Ta4W5 (P-3m1)

The starting structure is a guess, made by putting other elements into another crystal's structure, and relaxing or resizing it with learned potentials.

Method
r2SCAN: meta-GGA DFT (our DFT code), gave the structure
HSE06: hybrid DFT (our DFT code), relaxed for itself
PBEsol: plane-wave DFT (our DFT code), relaxed for itself
PET-OMAD-S: machine-learned potential, relaxed for itself

Computing times, on virtual CPUs of a shared AMD EPYC server
Method | k-points | One run
r2SCAN (our DFT code) | 8×8×4 | 44 s on 1 CPU
r2SCAN (VASP) | 8×8×4 | not given
PBEsol (our DFT code) | 8×8×4 | 24 s on 1 CPU
SCAN (VASP) | 8×8×4 | not given
MS-B86bl (VASP) | 8×8×4 | not given
HSE06 (our DFT code) | 8×8×4 | 54 s on 6 CPUs
PET-OMAD-S | n/a | under 1 s on 1 CPU
One run is the wall time to compute the 9-atom cell from scratch, at fixed geometry with those k-points, plus any analysis of its bands, orbitals and charges, which differs between methods.

r2SCAN: This metal's shear constants change too much with the k-mesh or smearing to give. HSE06 tends to make a metal's bands too wide and its moments too large, so a GGA is often nearer to measurement. The density of states is a broadened average over interpolated bands, and can be 20% or more from the value at the Fermi level itself.

Structure
The crystal is trigonal, P-3m1 (No. 164), with a = 4.551 Å, c = 8.366 Å. Its sites are Ta 2c (0, 0, 0.330), 2d (1/3, 2/3, 0.111); W 1a (0, 0, 0), 2d (1/3, 2/3, 0.451), 2d (2/3, 1/3, 0.226).

Properties
Property | Method and value
Formation energy (eV/atom) | r2SCAN gives −0.111, HSE06 gives −0.113, PBEsol gives −0.114, PET-OMAD-S gives −0.094
Volume per atom (Å³) | r2SCAN gives 16.68, HSE06 gives 16.66, PBEsol gives 16.40, PET-OMAD-S gives 16.46
Bulk modulus (GPa) | r2SCAN gives 265, HSE06 gives 266, PBEsol gives 272, PET-OMAD-S gives 237
Density of states at E_F (states/eV per atom) | r2SCAN gives 0.65, HSE06 gives 0.59, PBEsol gives 0.61
Highest phonon at Γ (cm⁻¹) | HSE06 gives 201, PBEsol gives 200, PET-OMAD-S gives 194

It has no band gap in r2SCAN, and the states at the Fermi level are mainly W d and Ta d. It has none in HSE06 either.

Stability
At 0 K, PBEsol finds no imaginary vibration at the zone centre.